Relaxed point defects in Ca2Zr3O8 (C2/m)

Each is one defect in a periodic cell, named by the atoms that it adds and removes. Nearby atoms may have rearranged, and its site needn't be the most stable one. Unless it was free, the lattice is the bulk crystal's, which may come from another functional.

One O vacancy (Ca10O39Zr15, charge +2), loosely relaxed in r2SCAN:
64
Lattice="-7.6176 3.2568 5.0445 -9.3332 0 -5.0674 -5.6503 -9.7705 -0.0076" pbc="T T T"
O -10.749 -1.428 -4.543
Ca -12.791 -6.515 -4.317
O -14.636 -3.232 -3.007
O -14.634 -6.505 -2.864
O -8.93 0.001 -2.921
O -8.998 -3.272 -2.841
Zr -10.095 -8.028 -2.593
Zr -15.936 -4.961 -2.568
Zr -10.269 -1.712 -2.561
Zr -15.932 -8.034 -2.545
Zr -10.335 -4.766 -2.511
O -17.244 -6.501 -2.255
O -11.601 -3.24 -2.198
O -11.649 -0.008 -2.159
O -11.595 -6.567 -2.144
O -5.937 -3.202 -2.128
Ca -19.114 -6.505 -0.847
Ca -13.501 -3.262 -0.787
Ca -7.795 -6.494 -0.693
O -9.907 -8.015 -0.552
O -15.528 -1.813 -0.561
O -4.225 -1.764 -0.554
O -9.848 -5.133 -0.534
O -15.52 -4.656 -0.549
O -4.176 -4.647 -0.548
O -9.928 -1.421 -0.502
Ca -8.093 0.01 -0.487
O -9.95 1.425 -0.493
O -15.499 1.831 -0.539
Zr -16.981 -3.214 -0.134
Zr -11.44 -0.041 -0.144
Zr -22.568 -6.498 -0.021
Zr -11.33 -6.538 -0.03
Zr -5.647 -3.238 -0.027
O -7.079 -8.348 0.53
O -12.798 -7.928 0.501
O -12.764 -5.105 0.485
O -18.403 -4.686 0.522
O -7.079 -4.659 0.493
O -18.402 -1.838 0.521
O -7.108 -1.822 0.481
O -12.815 -1.425 0.521
O -12.799 1.437 0.537
Ca -14.777 -6.484 0.73
Ca -9.123 -3.282 0.751
Ca -14.786 0.004 0.767
Ca -3.44 0.002 0.765
O -10.9 -0.008 2.036
O -10.976 -6.524 2.051
O -16.527 -3.26 2.058
O -16.738 -6.512 2.158
O -10.993 -3.265 2.155
O -5.325 0.027 2.171
Zr -12.285 -4.82 2.499
Zr -12.302 -1.774 2.522
Zr -6.595 -1.513 2.482
Zr -12.058 1.516 2.456
Zr -6.645 1.548 2.535
O -7.951 -0.006 2.792
O -13.585 -3.271 2.886
O -7.964 -3.248 2.918
O -13.615 -6.504 2.962
Ca -9.737 -0.027 4.321
O -11.785 -5.101 4.506

One O vacancy (Ca10O39Zr15), loosely relaxed in r2SCAN:
64
Lattice="-7.6176 3.2568 5.0445 -9.3332 0 -5.0674 -5.6503 -9.7705 -0.0076" pbc="T T T"
O -10.775 -1.419 -4.547
Ca -12.816 -6.537 -4.286
O -14.647 -3.249 -2.981
O -14.678 -6.493 -2.875
O -9.026 -3.276 -2.875
Zr -15.978 -4.959 -2.551
Zr -10.307 -8.234 -2.544
Zr -15.986 -8.039 -2.546
Zr -10.332 -4.806 -2.543
Zr -10.336 -1.732 -2.539
O -17.294 -6.486 -2.228
O -11.645 -3.279 -2.214
O -5.952 -0.008 -2.179
O -11.634 -6.534 -2.101
O -5.977 -3.253 -2.102
O -11.604 -0.001 -2.12
Ca -19.15 -6.505 -0.786
Ca -7.837 -6.507 -0.784
Ca -13.5 -3.256 -0.778
Ca -7.816 -0.002 -0.764
O -9.824 -1.416 -0.552
O -9.83 -7.937 -0.531
O -9.846 -5.093 -0.534
O -15.504 -4.672 -0.54
O -4.197 -4.688 -0.527
O -15.5 -1.825 -0.534
O -4.179 -1.839 -0.528
O -9.833 1.422 -0.548
O -15.499 1.845 -0.539
Zr -11.291 -6.52 -0.015
Zr -5.64 -3.257 -0.007
Zr -16.958 -3.249 -0.023
Zr -11.285 0.001 -0.012
O -7.094 -8.347 0.513
O -12.745 -7.94 0.501
O -12.75 -5.092 0.489
O -18.405 -4.684 0.496
O -7.104 -4.67 0.501
O -18.416 -1.84 0.493
O -7.094 -1.832 0.511
O -12.74 -1.42 0.492
O -12.738 1.426 0.494
Ca -14.751 -6.51 0.731
Ca -9.105 -3.254 0.744
Ca -14.774 0.021 0.765
Ca -3.447 -0.002 0.756
O -10.965 -6.514 2.077
O -16.616 -3.258 2.066
O -10.949 -0.005 2.07
O -16.624 -6.517 2.153
O -10.984 -3.258 2.156
O -5.323 0.009 2.175
Zr -12.284 -4.799 2.496
Zr -12.282 -1.716 2.507
Zr -6.625 -1.535 2.521
Zr -6.631 1.542 2.515
Zr -12.271 1.716 2.508
O -13.585 -3.256 2.838
O -13.618 -6.508 2.924
O -7.956 -3.237 2.95
O -7.931 0.004 2.858
Ca -9.803 -0.007 4.276
O -11.818 -5.092 4.511
Zr -13.273 -6.51 5.026

One O vacancy (Ca10O39Zr15, charge +1, atomic moments summing to 0.3 μB), loosely relaxed in r2SCAN:
64
Lattice="-7.6176 3.2568 5.0445 -9.3332 0 -5.0674 -5.6503 -9.7705 -0.0076" pbc="T T T"
O -10.775 -1.417 -4.541
Ca -12.797 -6.527 -4.283
O -14.643 -3.27 -2.977
O -9.001 0.033 -2.981
O -9.002 -3.245 -2.852
O -14.671 -6.542 -2.842
Zr -10.315 -8.234 -2.552
Zr -16.015 -8.051 -2.646
Zr -15.966 -4.974 -2.525
Zr -10.333 -4.778 -2.528
Zr -10.286 -1.702 -2.547
O -17.261 -6.532 -2.161
O -11.603 -3.216 -2.165
O -5.952 -0.022 -2.227
O -11.639 -6.506 -2.113
O -5.97 -3.269 -2.098
O -11.631 0.036 -2.103
Ca -19.136 -6.522 -0.78
Ca -7.85 -6.493 -0.808
Ca -13.505 -3.279 -0.794
Ca -7.765 -0.041 -0.812
O -15.505 1.817 -0.552
O -9.869 -7.948 -0.536
O -9.86 -5.095 -0.525
O -15.494 -4.664 -0.524
O -4.188 -4.692 -0.516
O -15.5 -1.821 -0.542
O -4.183 -1.849 -0.54
O -9.814 -1.326 -0.535
Zr -11.313 -6.521 -0.029
Zr -5.648 -3.262 0.002
Zr -16.961 -3.236 -0.017
Zr -11.41 -0.09 -0.027
O -7.115 -8.336 0.483
O -12.827 -7.93 0.48
O -12.757 -5.089 0.51
O -18.403 -4.671 0.492
O -7.093 -4.695 0.524
O -18.407 -1.817 0.508
O -7.097 -1.846 0.501
O -12.782 -1.449 0.493
O -12.742 1.413 0.481
Ca -9.102 -3.245 0.744
Ca -3.48 -0.021 0.729
Ca -14.731 -6.418 0.808
Ca -14.788 -0.004 0.764
O -10.963 -0.014 2.03
O -10.967 -6.533 2.062
O -16.618 -3.247 2.074
O -5.343 -0.003 2.137
O -16.617 -6.51 2.161
O -10.966 -3.241 2.162
Zr -12.233 -4.797 2.507
Zr -6.635 -1.545 2.523
Zr -6.643 1.529 2.491
Zr -12.247 1.704 2.497
Zr -12.286 -1.731 2.556
O -13.597 -6.505 2.939
O -13.566 -3.276 2.862
O -7.935 -0.006 2.857
O -7.95 -3.263 2.952
Ca -9.794 -0.003 4.276
O -11.801 -5.101 4.521
Zr -7.593 3.238 5.016

Co in place of one Zr atom (Ca10CoO40Zr14, charge +1, atomic moments summing to 1.9 μB), loosely relaxed in r2SCAN:
65
Lattice="-7.6176 3.2568 5.0445 -9.3332 0 -5.0674 -5.6503 -9.7705 -0.0076" pbc="T T T"
O -10.612 -1.307 -4.687
Ca -12.802 -6.504 -4.302
O -8.953 0.009 -3.187
O -14.643 -3.267 -2.989
O -14.663 -6.481 -2.94
O -8.989 -3.301 -2.908
Zr -15.894 -8.072 -2.653
Zr -16.007 -4.975 -2.571
Zr -10.211 -1.701 -2.631
Zr -10.339 -8.218 -2.519
Zr -10.347 -4.795 -2.53
O -17.269 -6.582 -2.338
O -11.596 -3.181 -2.311
O -11.574 -0.013 -2.196
O -5.952 -0.02 -2.172
O -5.955 -3.254 -2.121
O -11.661 -6.507 -2.049
Ca -19.157 -6.513 -0.785
Ca -7.846 -6.492 -0.792
Ca -13.473 -3.285 -0.809
Ca -7.781 0.02 -0.727
O -15.541 -4.716 -0.56
O -9.777 -1.4 -0.625
O -9.803 1.409 -0.638
O -9.848 -7.921 -0.488
O -9.904 -5.052 -0.499
O -4.178 -4.667 -0.54
O -15.47 -1.869 -0.519
O -4.148 -1.833 -0.541
O -15.628 1.956 -0.4
Zr -11.295 -0.01 -0.093
Co -22.597 -6.513 -0.031
Zr -16.958 -3.259 -0.015
Zr -5.636 -3.252 -0.019
Zr -11.299 -6.501 0.058
O -6.967 -8.468 0.368
O -18.447 -4.678 0.507
O -7.124 -4.643 0.485
O -18.418 -1.845 0.505
O -7.054 -1.795 0.527
O -12.689 -1.459 0.464
O -12.746 1.409 0.454
O -12.79 -7.92 0.605
O -12.816 -5.111 0.59
Ca -14.812 -6.531 0.694
Ca -9.121 -3.226 0.776
Ca -14.747 -0.021 0.759
Ca -3.436 0.001 0.75
O -10.934 -0.004 2.014
O -16.643 -6.492 2.137
O -16.64 -3.258 2.088
O -11.02 -6.499 2.161
O -10.999 -3.332 2.277
O -5.325 0.071 2.305
Zr -12.247 -1.717 2.496
Zr -6.586 -1.536 2.537
Zr -12.255 1.707 2.486
Zr -12.385 -4.812 2.596
Zr -6.701 1.56 2.62
O -13.605 -3.211 2.874
O -7.932 -0.031 2.906
O -7.951 -3.245 2.956
O -13.641 -6.522 3.151
Ca -9.794 -0.006 4.268
O -11.983 -5.205 4.653

Co in place of one Zr atom (Ca10CoO40Zr14, charge +3, atomic moments summing to 3.8 μB), loosely relaxed in r2SCAN:
65
Lattice="-7.6176 3.2568 5.0445 -9.3332 0 -5.0674 -5.6503 -9.7705 -0.0076" pbc="T T T"
O -10.778 -1.365 -4.521
Ca -12.747 -6.533 -4.347
O -14.839 -6.798 -3.013
O -14.623 -3.433 -2.961
O -8.991 0.119 -2.948
Co -15.877 -8.21 -2.806
O -9.02 -3.221 -2.827
Zr -10.322 -8.236 -2.543
Zr -15.915 -4.958 -2.509
Zr -10.347 -4.784 -2.539
Zr -10.303 -1.7 -2.526
O -11.604 -3.188 -2.159
O -5.969 -0.008 -2.224
O -11.55 0.176 -2.235
O -11.666 -6.495 -2.107
O -5.968 -3.31 -2.096
O -17.032 -6.852 -1.627
O -16.042 -7.701 -0.934
Ca -7.833 -6.46 -0.878
Ca -13.481 -3.281 -0.757
Ca -7.699 -0.081 -0.766
Ca -19.223 -6.534 -0.667
O -4.141 -4.705 -0.575
O -15.493 -1.866 -0.566
O -9.82 -1.166 -0.563
O -9.837 -7.935 -0.537
O -9.855 -5.094 -0.539
O -15.458 -4.692 -0.526
O -4.213 -1.873 -0.508
O -15.541 1.806 -0.522
Zr -11.469 0.051 -0.093
Zr -11.293 -6.517 -0.021
Zr -16.943 -3.264 0.004
Zr -5.63 -3.335 -0.039
O -12.742 -1.385 0.41
O -12.845 -7.935 0.5
O -12.733 -5.098 0.523
O -18.406 -4.675 0.494
O -7.08 -1.924 0.516
O -18.378 -1.82 0.489
O -12.859 1.42 0.533
O -7.121 -8.284 0.617
O -7.08 -4.794 0.567
Ca -9.099 -3.239 0.709
Ca -14.736 -6.397 0.842
Ca -14.811 -0.046 0.787
Ca -3.491 -0.002 0.758
O -10.957 0.062 1.953
O -10.941 -6.561 2.086
O -16.621 -3.246 2.07
O -10.93 -3.245 2.133
O -16.637 -6.518 2.169
O -5.341 -0.036 2.161
Zr -12.213 -4.777 2.499
Zr -12.222 -1.703 2.474
Zr -6.632 -1.566 2.519
Zr -6.636 1.51 2.48
Zr -12.269 1.705 2.527
O -13.53 -3.241 2.794
O -7.921 -0.049 2.846
O -7.927 -3.402 2.937
O -13.602 -6.491 2.968
Ca -9.778 0.016 4.281
O -11.821 -5.094 4.535
Zr -7.574 3.213 4.985

Co in place of one Zr atom (Ca10CoO40Zr14, charge -3, atomic moments summing to 2 μB), loosely relaxed in r2SCAN:
65
Lattice="-7.6176 3.2568 5.0445 -9.3332 0 -5.0674 -5.6503 -9.7705 -0.0076" pbc="T T T"
Zr -15.006 -9.622 -4.903
O -10.769 -1.405 -4.551
Ca -12.789 -6.5 -4.302
O -14.622 -3.181 -2.996
O -14.543 -6.515 -2.938
O -8.986 -3.314 -2.885
O -8.878 -0.228 -2.944
Co -15.965 -8.214 -2.554
Zr -15.972 -5.279 -2.557
Zr -10.279 -4.823 -2.557
Zr -10.306 -8.234 -2.54
Zr -10.311 -1.723 -2.53
O -17.388 -6.522 -2.172
O -11.608 -3.338 -2.212
O -5.954 0.012 -2.172
O -11.609 -6.528 -2.1
O -5.978 -3.239 -2.094
O -11.762 -0.245 -2.121
Ca -19.16 -6.513 -0.811
Ca -7.828 -6.523 -0.755
Ca -13.494 -3.231 -0.837
Ca -7.912 0.069 -0.821
O -15.49 -4.699 -0.569
O -9.864 -7.933 -0.527
O -9.829 -5.098 -0.526
O -4.166 -4.66 -0.546
O -15.503 -1.832 -0.549
O -4.186 -1.823 -0.511
O -9.867 -1.412 -0.509
O -15.498 1.863 -0.537
O -9.807 1.447 -0.448
Zr -11.284 0.148 -0.173
Zr -16.953 -3.293 -0.104
Zr -11.308 -6.514 0.007
Zr -5.631 -3.287 0.032
O -7.155 -8.322 0.423
O -12.757 -7.911 0.52
O -12.756 -5.061 0.488
O -18.405 -4.687 0.495
O -7.087 -4.702 0.514
O -18.388 -1.843 0.478
O -7.109 -1.832 0.488
O -12.787 -1.394 0.493
O -12.79 1.449 0.514
Ca -14.764 -6.517 0.711
Ca -14.756 0.03 0.739
Ca -9.08 -3.265 0.768
Ca -3.401 0.066 0.835
O -16.596 -3.292 2.046
O -10.994 -6.484 2.081
O -10.986 -3.255 2.137
O -10.974 0.035 2.068
O -16.619 -6.513 2.159
O -5.374 0.053 2.184
Zr -12.245 -1.67 2.431
Zr -12.331 -4.783 2.526
Zr -6.626 -1.537 2.491
Zr -12.277 1.711 2.524
Zr -6.699 1.582 2.592
O -13.58 -3.207 2.848
O -7.975 -3.204 2.938
O -7.965 0.005 2.88
O -13.611 -6.463 2.958
Ca -9.813 0.023 4.296
O -11.793 -5.048 4.515

Co in place of one Zr atom (Ca10CoO40Zr14, charge -2, atomic moments summing to 2.9 μB), loosely relaxed in r2SCAN:
65
Lattice="-7.6176 3.2568 5.0445 -9.3332 0 -5.0674 -5.6503 -9.7705 -0.0076" pbc="T T T"
O -10.795 -1.427 -4.566
Ca -12.785 -6.536 -4.332
O -14.64 -3.248 -2.994
O -14.631 -6.478 -2.909
O -8.975 -3.292 -2.906
O -8.946 0.001 -2.862
Zr -15.869 -8.101 -2.666
Zr -10.206 -1.668 -2.662
Zr -10.323 -8.22 -2.526
Zr -16 -5.001 -2.533
Zr -10.332 -4.771 -2.511
O -17.239 -6.545 -2.208
O -11.583 -3.224 -2.207
O -5.954 -0.005 -2.18
O -11.632 -6.506 -2.097
O -5.985 -3.251 -2.106
O -11.608 -0.005 -2.145
Ca -19.202 -6.52 -0.783
Ca -7.851 -6.533 -0.755
Ca -13.461 -3.259 -0.805
Ca -7.839 0.007 -0.752
O -9.844 -7.929 -0.53
O -9.841 -5.086 -0.519
O -15.49 -4.669 -0.54
O -4.192 -4.682 -0.536
O -15.484 -1.831 -0.548
O -4.202 -1.836 -0.531
O -9.848 -1.437 -0.526
O -9.846 1.424 -0.534
O -15.483 1.831 -0.527
Zr -11.27 -0.001 -0.078
Zr -11.325 -6.511 0.044
Zr -5.65 -3.27 -0.019
Zr -16.944 -3.241 -0.015
O -7.112 -8.343 0.493
O -12.748 -7.937 0.501
O -12.746 -5.075 0.492
O -18.393 -4.675 0.496
O -7.111 -4.68 0.515
O -18.403 -1.83 0.502
O -7.104 -1.842 0.507
O -12.753 -1.426 0.484
O -12.75 1.418 0.495
Ca -14.754 -6.518 0.718
Ca -14.742 0.021 0.721
Ca -3.392 0.009 0.749
Ca -9.134 -3.253 0.771
O -16.64 -6.506 2.145
O -10.986 -6.507 2.111
O -16.61 -3.26 2.072
O -10.962 -0.005 2.063
O -11.012 -3.287 2.173
O -5.355 0.033 2.174
Zr -12.262 -1.739 2.477
Zr -6.595 -1.511 2.5
Zr -12.271 1.708 2.491
Zr -12.388 -4.845 2.627
Zr -6.725 1.589 2.633
O -13.649 -6.514 2.829
O -13.618 -3.22 2.872
O -7.963 -0.034 2.876
O -7.955 -3.264 2.96
Ca -9.81 0.024 4.298
O -11.8 -5.085 4.532
Co -13.265 -6.513 5.035

Co in place of one Zr atom (Ca10CoO40Zr14, atomic moments summing to 2.9 μB), loosely relaxed in r2SCAN:
65
Lattice="-7.6176 3.2568 5.0445 -9.3332 0 -5.0674 -5.6503 -9.7705 -0.0076" pbc="T T T"
O -10.551 -1.273 -4.673
Ca -12.796 -6.51 -4.307
O -14.642 -3.253 -2.982
O -14.635 -6.483 -2.905
O -8.973 -3.289 -2.904
O -8.915 0.004 -2.893
Zr -15.846 -8.098 -2.62
Zr -10.161 -1.667 -2.571
Zr -10.334 -8.222 -2.539
Zr -16.001 -4.996 -2.549
Zr -10.338 -4.775 -2.533
O -17.25 -6.582 -2.281
O -11.582 -3.178 -2.304
O -11.586 -0.027 -2.163
O -5.941 -0.015 -2.151
O -11.643 -6.498 -2.085
O -5.958 -3.25 -2.098
Ca -19.168 -6.538 -0.804
Ca -7.844 -6.523 -0.775
Ca -13.464 -3.254 -0.832
Ca -7.808 0.013 -0.743
O -15.521 -4.69 -0.55
O -9.845 1.414 -0.554
O -9.834 -7.921 -0.515
O -9.865 -5.061 -0.522
O -4.181 -4.679 -0.529
O -15.49 -1.842 -0.537
O -4.136 -1.837 -0.522
O -9.827 -1.445 -0.549
O -15.591 1.928 -0.474
Zr -11.301 -0.003 -0.066
Zr -11.293 -6.508 0.027
Zr -16.954 -3.253 -0.027
Zr -5.641 -3.259 -0.004
O -7.004 -8.441 0.441
O -12.747 -7.925 0.521
O -12.765 -5.067 0.515
O -18.46 -4.675 0.487
O -7.104 -4.671 0.503
O -18.415 -1.833 0.494
O -7.073 -1.82 0.516
O -12.728 -1.449 0.487
O -12.761 1.409 0.481
Ca -14.785 -6.523 0.709
Ca -14.751 0.01 0.742
Ca -9.129 -3.257 0.8
Ca -3.427 0.025 0.768
O -10.954 -0.014 2.049
O -16.654 -6.496 2.117
O -11.01 -6.484 2.127
O -16.635 -3.263 2.065
O -5.342 0.07 2.248
O -11.009 -3.334 2.27
Zr -12.434 -4.841 2.538
Zr -12.257 -1.741 2.499
Zr -6.592 -1.514 2.515
Zr -12.26 1.712 2.505
Zr -6.748 1.584 2.587
O -13.677 -6.515 2.859
O -7.951 -3.257 2.95
O -13.625 -3.223 2.87
O -7.962 -0.03 2.871
Ca -9.8 -0.001 4.272
O -12.044 -5.239 4.639
Co -13.265 -6.513 5.036

Co in place of one Zr atom (Ca10CoO40Zr14, charge +2, atomic moments summing to 2.8 μB), loosely relaxed in r2SCAN:
65
Lattice="-7.6176 3.2568 5.0445 -9.3332 0 -5.0674 -5.6503 -9.7705 -0.0076" pbc="T T T"
Zr -14.962 -9.707 -5.048
O -10.791 -1.332 -4.528
Ca -12.763 -6.524 -4.333
O -14.652 -3.41 -2.973
O -14.75 -6.8 -2.86
O -9.025 -3.215 -2.888
O -9.072 0.192 -2.91
Co -15.962 -8.09 -2.551
Zr -15.978 -5.029 -2.553
Zr -10.33 -4.786 -2.552
Zr -10.326 -8.234 -2.542
Zr -10.318 -1.707 -2.541
O -17.185 -6.804 -2.246
O -11.623 -3.207 -2.214
O -5.987 0.007 -2.197
O -11.565 0.192 -2.174
O -11.659 -6.495 -2.107
O -5.969 -3.278 -2.108
Ca -19.163 -6.531 -0.775
Ca -7.845 -6.499 -0.82
Ca -13.486 -3.284 -0.779
Ca -7.83 0.038 -0.79
O -9.873 1.521 -0.756
O -15.528 -4.776 -0.562
O -4.165 -4.686 -0.563
O -15.483 -1.9 -0.562
O -9.844 -1.332 -0.558
O -9.827 -7.927 -0.535
O -9.853 -5.087 -0.548
O -4.217 -1.841 -0.5
O -15.529 1.877 -0.473
Zr -11.294 -6.52 -0.008
Zr -16.955 -3.284 -0.026
Zr -5.639 -3.297 -0.02
Zr -11.336 0.067 -0.044
O -12.719 -1.38 0.429
O -12.759 -5.108 0.506
O -7.074 -4.775 0.518
O -18.416 -4.692 0.489
O -7.092 -1.877 0.522
O -18.389 -1.843 0.478
O -12.772 1.453 0.501
O -12.782 -7.938 0.55
O -7.079 -8.251 0.726
Ca -9.112 -3.239 0.716
Ca -14.769 -0.026 0.737
Ca -14.755 -6.501 0.777
Ca -3.479 0.051 0.801
O -10.943 0.06 2.021
O -10.958 -6.528 2.094
O -16.63 -3.25 2.058
O -10.963 -3.25 2.129
O -16.642 -6.51 2.169
O -5.335 -0.01 2.233
Zr -12.269 -4.771 2.496
Zr -12.247 -1.705 2.47
Zr -6.627 -1.556 2.513
Zr -12.293 1.725 2.534
Zr -6.654 1.538 2.558
O -13.568 -3.229 2.811
O -7.943 -3.393 2.926
O -7.92 -0.037 2.892
O -13.613 -6.474 2.999
Ca -9.8 0.032 4.298
O -11.813 -5.051 4.522

Co in place of one Zr atom (Ca10CoO40Zr14, charge -1, atomic moments summing to 3.8 μB), loosely relaxed in r2SCAN:
65
Lattice="-7.6176 3.2568 5.0445 -9.3332 0 -5.0674 -5.6503 -9.7705 -0.0076" pbc="T T T"
Zr -9.29 0.037 -4.934
O -10.782 -1.399 -4.558
Ca -12.787 -6.51 -4.295
O -14.647 -3.218 -2.998
O -8.871 -0.238 -2.977
O -14.622 -6.491 -2.899
O -8.999 -3.319 -2.869
Co -15.963 -7.878 -2.552
Zr -15.962 -5.034 -2.565
Zr -10.282 -8.239 -2.543
Zr -10.295 -4.823 -2.53
Zr -10.317 -1.733 -2.542
O -17.303 -6.484 -2.217
O -11.613 -3.33 -2.199
O -5.927 -0.002 -2.188
O -11.616 -6.557 -2.093
O -5.971 -3.242 -2.111
O -11.778 -0.269 -2.095
Ca -7.868 0.018 -0.859
Ca -19.138 -6.511 -0.822
Ca -13.485 -3.237 -0.816
O -9.912 1.467 -0.764
Ca -7.826 -6.525 -0.714
O -15.481 -4.672 -0.559
O -9.812 -7.948 -0.517
O -9.839 -5.117 -0.506
O -4.18 -4.663 -0.535
O -15.503 -1.822 -0.55
O -4.18 -1.82 -0.53
O -9.852 -1.4 -0.521
O -15.502 1.852 -0.535
Zr -11.354 0.028 -0.141
Zr -11.302 -6.537 0
Zr -16.948 -3.262 -0.046
Zr -5.641 -3.241 -0.014
O -12.807 -7.927 0.506
O -12.758 -5.092 0.498
O -18.392 -4.689 0.493
O -7.094 -4.671 0.496
O -18.401 -1.85 0.498
O -7.106 -1.818 0.489
O -12.778 -1.41 0.502
O -12.767 1.441 0.481
O -7.053 -8.301 0.74
Ca -14.768 -6.518 0.661
Ca -9.104 -3.247 0.753
Ca -14.774 0.017 0.759
Ca -3.436 0.014 0.851
O -10.962 0.009 2.031
O -16.604 -6.525 2.114
O -10.999 -6.516 2.083
O -16.591 -3.28 2.065
O -10.987 -3.267 2.151
O -5.381 0.048 2.174
Zr -12.326 -4.791 2.522
Zr -12.252 -1.702 2.484
Zr -6.639 -1.525 2.502
Zr -12.251 1.704 2.492
Zr -6.712 1.567 2.556
O -13.588 -3.231 2.878
O -7.957 -3.24 2.946
O -7.971 -0.003 2.882
O -13.623 -6.472 2.991
Ca -9.814 0.01 4.302
O -11.806 -5.069 4.531
